Relaxed structures: P63mc ZnO(10-10) on I-42d MgGeAs2(100)

4 cells of ZnO(10-10) on 1 of MgGeAs2(100), with [1-21-3] along [010]; the film is strained by +2.6% and −4.6% in the plane and +1.3% along its normal. The learned potential PET-MAD placed the film on the substrate, for up to three pairs of terminations. DFT then relaxed up to 6 Å on each side of the interface, with the rest of the substrate held and the rest of the film rigid, and the same atoms of each slab alone.

The interface (32 As, 16 Ge, 16 Mg, 64 O and 64 Zn atoms), relaxed in r2SCAN+rVV10:
192
Lattice="5.9442 0 0 0 11.0707 0 0 0 60.48" pbc="T T F"
As 1.132 0.445 7.437
As 5.215 9.897 7.649
Ge 0.494 8.209 9.025
Ge 3.019 10.814 9.02
Mg 0.389 2.212 9.199
Mg 2.403 6.348 9.411
As 4.199 1.449 10.356
As 4.728 6.975 10.351
As 1.48 4.18 10.562
As 1.678 9.609 10.642
Mg 5.89 0.035 11.932
Ge 5.895 5.535 11.936
Ge 2.978 2.789 11.956
Mg 3.146 8.166 12.083
As 4.458 4.152 13.307
As 1.633 1.384 13.454
As 1.339 6.919 13.454
As 4.458 9.687 13.601
Ge 2.972 0 14.94
Mg 0 2.768 14.94
Mg 2.972 5.535 14.94
Ge 0 8.303 14.94
As 1.486 9.687 16.279
As 4.311 1.384 16.426
As 4.605 6.919 16.426
As 1.486 4.152 16.573
Mg 0 0 17.912
Ge 2.972 2.768 17.912
Ge 0 5.535 17.912
Mg 2.972 8.303 17.912
As 4.458 4.152 19.251
As 1.633 1.384 19.398
As 1.339 6.919 19.398
As 4.458 9.687 19.545
Ge 2.972 0 20.884
Mg 0 2.768 20.884
Mg 2.972 5.535 20.884
Ge 0 8.303 20.884
As 1.486 9.687 22.223
As 4.311 1.384 22.37
As 4.605 6.919 22.37
As 1.486 4.152 22.517
Mg 0 0 23.856
Ge 2.972 2.768 23.856
Ge 0 5.535 23.856
Mg 2.972 8.303 23.856
As 4.458 4.152 25.195
As 1.633 1.384 25.342
As 1.339 6.919 25.342
As 4.458 9.687 25.489
Mg 5.628 2.418 26.747
Mg 3.039 5.626 26.8
Ge 0.067 8.416 26.842
Ge 2.938 10.985 26.851
As 1.371 3.963 27.887
As 4.562 7.164 28.31
As 1.362 9.887 28.305
As 4.231 1.094 28.533
Ge 5.908 5.369 29.206
Ge 2.561 2.571 29.523
Mg 3.069 8.615 30
As 4.27 4.067 30.36
As 1.092 6.887 30.734
Mg 5.774 2.037 30.811
O 3.596 8.814 31.978
Zn 2.307 2.305 32.115
Zn 5.272 7.74 32.14
O 5.142 0.678 32.17
Zn 3.61 5.066 32.339
O 1.917 6.126 32.33
O 0.576 3.16 32.397
Zn 0.667 10.638 32.579
Zn 3.791 10.534 32.981
O 2.181 0.57 33.158
Zn 0.576 4.918 33.199
Zn 2.318 7.888 33.219
O 3.463 3.311 33.349
O 4.942 6.128 33.289
O 0.595 8.884 33.262
Zn 5.111 2.3 33.428
O 4.267 10.243 34.934
Zn 1.565 0.877 35.045
O 1.231 4.739 35.074
Zn 4.429 6.41 35.134
O 2.788 7.512 35.065
Zn 5.917 9.171 35.116
O 5.822 1.889 35.169
Zn 2.855 3.651 35.152
Zn 4.454 0.808 36.048
Zn 1.471 6.419 36.048
Zn 2.978 9.208 36.043
O 2.828 1.924 36.088
Zn 5.894 3.636 36.078
O 4.242 4.703 36.074
O 5.761 7.49 36.079
O 1.313 10.264 36.05
O 5.015 0.563 37.904
Zn 2.211 2.251 37.914
O 0.557 3.33 37.904
Zn 3.697 5.019 37.914
O 2.043 6.098 37.904
Zn 5.183 7.787 37.914
O 3.529 8.866 37.904
Zn 0.725 10.554 37.914
O 2.04 0.562 38.9
Zn 5.184 2.253 38.89
O 3.526 3.329 38.9
Zn 0.726 5.021 38.89
O 5.012 6.097 38.9
Zn 2.212 7.789 38.89
O 0.554 8.865 38.9
Zn 3.698 10.556 38.89
Zn 1.468 0.868 40.749
O 5.758 1.946 40.739
Zn 2.954 3.635 40.749
O 1.3 4.714 40.739
Zn 4.44 6.403 40.749
O 2.786 7.482 40.739
Zn 5.926 9.171 40.749
O 4.272 10.249 40.739
Zn 4.441 0.87 41.725
O 2.783 1.946 41.735
Zn 5.927 3.637 41.725
O 4.269 4.713 41.735
Zn 1.469 6.405 41.725
O 5.755 7.481 41.735
Zn 2.955 9.173 41.725
O 1.297 10.249 41.735
O 5.015 0.563 43.574
Zn 2.211 2.251 43.584
O 0.557 3.33 43.574
Zn 3.697 5.019 43.584
O 2.043 6.098 43.574
Zn 5.183 7.787 43.584
O 3.529 8.866 43.574
Zn 0.725 10.554 43.584
O 2.04 0.562 44.57
Zn 5.184 2.253 44.56
O 3.526 3.329 44.57
Zn 0.726 5.021 44.56
O 5.012 6.097 44.57
Zn 2.212 7.789 44.56
O 0.554 8.865 44.57
Zn 3.698 10.556 44.56
Zn 1.468 0.868 46.42
O 5.758 1.946 46.409
Zn 2.954 3.635 46.42
O 1.3 4.714 46.409
Zn 4.44 6.403 46.42
O 2.786 7.482 46.409
Zn 5.926 9.171 46.42
O 4.272 10.249 46.409
Zn 4.441 0.87 47.395
O 2.783 1.946 47.405
Zn 5.927 3.637 47.395
O 4.269 4.713 47.405
Zn 1.469 6.405 47.395
O 5.755 7.481 47.405
Zn 2.955 9.173 47.395
O 1.297 10.249 47.405
O 5.033 0.559 49.232
O 0.575 3.326 49.232
O 2.061 6.094 49.232
O 3.547 8.862 49.232
Zn 2.23 2.247 49.274
Zn 3.716 5.014 49.274
Zn 5.202 7.782 49.274
Zn 0.744 10.55 49.274
Zn 5.17 2.265 50.16
Zn 0.712 5.033 50.16
Zn 2.198 7.801 50.16
Zn 3.684 10.568 50.16
O 2.045 0.565 50.252
O 3.53 3.332 50.252
O 5.017 6.1 50.252
O 0.558 8.868 50.252
O 5.771 1.951 52.044
O 1.313 4.719 52.044
O 2.799 7.487 52.044
O 4.285 10.254 52.044
Zn 1.459 0.874 52.19
Zn 2.945 3.642 52.19
Zn 4.431 6.409 52.19
Zn 5.917 9.177 52.19
Zn 4.26 0.965 52.704
Zn 5.746 3.733 52.704
Zn 1.288 6.501 52.704
Zn 2.774 9.268 52.704
O 2.767 1.962 53.057
O 4.253 4.73 53.057
O 5.739 7.498 53.057
O 1.28 10.265 53.057

The strained slab of P63mc ZnO(10-10) alone (64 O and 64 Zn atoms), relaxed in r2SCAN+rVV10:
128
Lattice="5.9442 0 0 0 11.0707 0 0 0 34.56" pbc="T T F"
O 5.033 0.546 6.878
O 0.574 3.314 6.878
O 2.06 6.082 6.878
O 3.546 8.849 6.878
Zn 2.068 2.316 7.231
Zn 3.554 5.084 7.231
Zn 5.041 7.852 7.231
Zn 0.582 10.62 7.231
Zn 5.21 2.227 7.745
Zn 0.752 4.994 7.745
Zn 2.238 7.762 7.745
Zn 3.724 10.53 7.745
O 2.089 0.535 7.891
O 3.576 3.303 7.891
O 5.062 6.07 7.891
O 0.604 8.838 7.891
O 5.795 1.917 9.681
O 1.337 4.684 9.682
O 2.823 7.452 9.682
O 4.309 10.22 9.681
Zn 1.489 0.848 9.776
Zn 2.975 3.616 9.776
Zn 4.462 6.383 9.776
Zn 0.003 9.151 9.776
Zn 4.494 0.832 10.661
O 2.837 1.909 10.704
Zn 0.035 3.6 10.661
O 4.323 4.677 10.704
Zn 1.522 6.367 10.661
O 5.809 7.445 10.704
Zn 3.007 9.135 10.661
O 1.35 10.212 10.704
O 5.05 0.531 12.53
Zn 2.246 2.22 12.54
O 0.592 3.299 12.53
Zn 3.732 4.988 12.54
O 2.078 6.067 12.53
Zn 5.218 7.755 12.54
O 3.564 8.834 12.53
Zn 0.76 10.523 12.54
O 2.075 0.53 13.525
Zn 5.219 2.222 13.515
O 3.561 3.298 13.525
Zn 0.761 4.99 13.515
O 5.047 6.066 13.525
Zn 2.247 7.758 13.515
O 0.589 8.833 13.525
Zn 3.733 10.525 13.515
Zn 1.503 0.836 15.375
O 5.793 1.915 15.365
Zn 2.989 3.604 15.375
O 1.335 4.683 15.365
Zn 4.475 6.372 15.375
O 2.821 7.451 15.365
Zn 0.016 9.139 15.375
O 4.307 10.218 15.365
Zn 4.476 0.838 16.35
O 2.818 1.914 16.36
Zn 0.018 3.606 16.35
O 4.304 4.682 16.36
Zn 1.504 6.374 16.35
O 5.79 7.45 16.36
Zn 2.99 9.141 16.35
O 1.332 10.217 16.36
O 5.05 0.531 18.2
Zn 2.246 2.22 18.21
O 0.592 3.299 18.2
Zn 3.732 4.988 18.21
O 2.078 6.067 18.2
Zn 5.218 7.755 18.21
O 3.564 8.834 18.2
Zn 0.76 10.523 18.21
O 2.075 0.53 19.195
Zn 5.219 2.222 19.185
O 3.561 3.298 19.195
Zn 0.761 4.99 19.185
O 5.047 6.066 19.195
Zn 2.247 7.758 19.185
O 0.589 8.833 19.195
Zn 3.733 10.525 19.185
Zn 1.503 0.836 21.045
O 5.793 1.915 21.035
Zn 2.989 3.604 21.045
O 1.335 4.683 21.035
Zn 4.475 6.372 21.045
O 2.821 7.451 21.035
Zn 0.016 9.139 21.045
O 4.307 10.218 21.035
Zn 4.476 0.838 22.021
O 2.818 1.914 22.03
Zn 0.018 3.606 22.021
O 4.304 4.682 22.03
Zn 1.504 6.374 22.021
O 5.79 7.45 22.03
Zn 2.99 9.141 22.021
O 1.332 10.217 22.03
O 5.067 0.527 23.857
Zn 2.264 2.215 23.9
O 0.609 3.295 23.857
Zn 3.75 4.983 23.9
O 2.095 6.063 23.857
Zn 5.237 7.751 23.9
O 3.581 8.83 23.857
Zn 0.778 10.518 23.9
Zn 5.205 2.234 24.785
Zn 0.747 5.002 24.785
Zn 2.233 7.769 24.785
Zn 3.719 10.537 24.785
O 2.079 0.533 24.878
O 3.565 3.301 24.878
O 5.051 6.069 24.878
O 0.593 8.836 24.878
O 5.806 1.92 26.67
O 1.348 4.688 26.67
O 2.834 7.456 26.67
O 4.32 10.223 26.67
Zn 1.494 0.843 26.816
Zn 2.98 3.61 26.816
Zn 4.466 6.378 26.816
Zn 0.007 9.146 26.816
Zn 4.295 0.934 27.329
Zn 5.781 3.702 27.329
Zn 1.323 6.47 27.329
Zn 2.809 9.237 27.329
O 2.801 1.931 27.682
O 4.287 4.699 27.682
O 5.773 7.467 27.682
O 1.315 10.234 27.682

The interface (32 As, 16 Ge, 16 Mg, 64 O and 64 Zn atoms), relaxed in r2SCAN+rVV10:
192
Lattice="5.9442 0 0 0 11.0707 0 0 0 60.48" pbc="T T F"
Ge 5.195 6.564 7.367
As 1.996 1.575 8.895
As 5.16 4.82 8.967
As 0.971 6.608 9.137
As 4.222 9.341 9.148
Mg 0.305 10.849 9.158
Mg 0.186 2.727 10.436
Ge 2.981 0.026 10.477
Mg 3.047 5.483 10.464
Ge 5.836 8.231 10.659
As 1.452 9.689 11.855
As 4.361 1.4 11.989
As 4.523 6.864 12.124
As 1.506 4.16 12.167
Mg 0 0 13.525
Ge 2.972 2.768 13.525
Ge 0 5.535 13.525
Mg 2.972 8.303 13.525
As 4.458 4.152 14.865
As 1.633 1.384 15.011
As 1.339 6.919 15.011
As 4.458 9.687 15.158
Ge 2.972 0 16.497
Mg 0 2.768 16.497
Mg 2.972 5.535 16.497
Ge 0 8.303 16.497
As 1.486 9.687 17.837
As 4.311 1.384 17.983
As 4.605 6.919 17.983
As 1.486 4.152 18.13
Mg 0 0 19.47
Ge 2.972 2.768 19.47
Ge 0 5.535 19.47
Mg 2.972 8.303 19.47
As 4.458 4.152 20.809
As 1.633 1.384 20.956
As 1.339 6.919 20.956
As 4.458 9.687 21.102
Ge 2.972 0 22.442
Mg 0 2.768 22.442
Mg 2.972 5.535 22.442
Ge 0 8.303 22.442
As 1.486 9.687 23.781
As 4.311 1.384 23.928
As 4.605 6.919 23.928
As 1.486 4.152 24.075
Mg 0 0 25.414
Ge 2.972 2.768 25.414
Ge 0 5.535 25.414
Mg 2.972 8.303 25.414
As 4.46 4.13 26.809
As 1.657 1.379 26.852
As 4.458 9.667 26.924
As 1.32 6.912 26.96
Ge 2.933 10.967 28.246
Mg 0.023 2.614 28.382
Ge 5.868 8.362 28.383
Mg 3.035 5.604 28.48
As 1.292 9.935 29.641
As 4.433 0.946 29.903
As 4.713 6.996 30.009
As 1.305 4.033 30.199
Ge 3.3 2.911 30.691
Mg 2.349 7.961 31.009
O 4.039 3.578 32.168
Zn 5.355 7.914 32.194
Zn 4.114 10.937 32.25
Zn 1.442 2.013 32.267
Zn 0.931 5.221 32.339
O 2.481 6.452 32.365
O 1.125 8.825 32.437
O 5.765 0.898 32.607
O 2.596 0.707 33.189
Zn 3.801 5.291 33.16
O 4.078 9.138 33.168
O 5.501 6.245 33.297
Zn 0.98 10.536 33.266
Zn 5.094 2.55 33.44
O 0.906 3.528 33.394
Zn 2.467 7.999 33.604
Zn 3 1.012 35.11
O 3.279 4.873 35.054
Zn 0.11 6.554 35.139
Zn 4.633 9.356 35.097
O 0.344 10.4 35.145
O 4.631 2.107 35.237
Zn 1.625 3.799 35.169
O 1.766 7.609 35.313
Zn 0.067 1.02 36.106
O 1.727 2.089 36.136
Zn 4.563 3.837 36.142
O 0.283 4.873 36.145
O 4.739 7.659 36.105
O 3.293 10.404 36.099
Zn 3.138 6.505 36.153
Zn 1.63 9.357 36.178
O 5.471 0.714 37.974
Zn 2.331 2.403 37.984
O 3.985 3.482 37.974
Zn 0.845 5.17 37.984
O 2.499 6.249 37.974
Zn 5.303 7.938 37.984
O 1.013 9.017 37.974
Zn 3.817 10.706 37.984
O 2.502 0.713 38.97
Zn 5.302 2.405 38.96
O 1.016 3.481 38.97
Zn 3.816 5.172 38.96
O 5.474 6.248 38.97
Zn 2.33 7.94 38.96
O 3.988 9.016 38.97
Zn 0.844 10.708 38.96
Zn 3.074 1.019 40.819
O 4.728 2.098 40.809
Zn 1.588 3.787 40.819
O 3.242 4.865 40.809
Zn 0.102 6.554 40.819
O 1.756 7.633 40.809
Zn 4.56 9.322 40.819
O 0.27 10.401 40.809
Zn 0.101 1.021 41.795
O 1.759 2.097 41.805
Zn 4.559 3.789 41.795
O 0.273 4.865 41.805
Zn 3.073 6.556 41.795
O 4.731 7.632 41.805
Zn 1.586 9.324 41.795
O 3.245 10.4 41.805
O 5.471 0.714 43.644
O 3.985 3.482 43.644
O 2.499 6.249 43.644
O 1.013 9.017 43.644
Zn 2.331 2.403 43.655
Zn 0.845 5.17 43.655
Zn 5.303 7.938 43.655
Zn 3.817 10.706 43.655
O 2.502 0.713 44.64
Zn 5.302 2.405 44.63
O 1.016 3.481 44.64
Zn 3.816 5.172 44.63
O 5.474 6.248 44.64
Zn 2.33 7.94 44.63
O 3.988 9.016 44.64
Zn 0.844 10.708 44.63
Zn 3.074 1.019 46.49
O 4.728 2.098 46.48
Zn 1.588 3.787 46.49
O 3.242 4.865 46.48
Zn 0.102 6.554 46.49
O 1.756 7.633 46.48
Zn 4.56 9.322 46.49
O 0.27 10.401 46.48
Zn 0.101 1.021 47.465
O 1.759 2.097 47.475
Zn 4.559 3.789 47.465
O 0.273 4.865 47.475
Zn 3.073 6.556 47.465
O 4.731 7.632 47.475
Zn 1.586 9.324 47.465
O 3.245 10.4 47.475
O 5.453 0.71 49.302
Zn 2.312 2.398 49.344
O 3.967 3.478 49.302
Zn 0.826 5.166 49.344
O 2.481 6.245 49.302
Zn 5.284 7.933 49.344
O 0.995 9.013 49.302
Zn 3.798 10.701 49.344
Zn 5.316 2.417 50.23
Zn 3.829 5.184 50.23
Zn 2.343 7.952 50.23
Zn 0.857 10.72 50.23
O 2.497 0.716 50.322
O 1.011 3.484 50.322
O 5.469 6.251 50.322
O 3.983 9.019 50.322
O 4.715 2.103 52.114
O 3.229 4.87 52.114
O 1.743 7.638 52.114
O 0.257 10.406 52.114
Zn 3.083 1.025 52.26
Zn 1.597 3.793 52.26
Zn 0.111 6.561 52.26
Zn 4.569 9.328 52.26
Zn 0.281 1.117 52.774
Zn 4.739 3.884 52.774
Zn 3.253 6.652 52.774
Zn 1.767 9.42 52.774
O 1.775 2.114 53.127
O 0.289 4.881 53.127
O 4.747 7.649 53.127
O 3.261 10.417 53.127
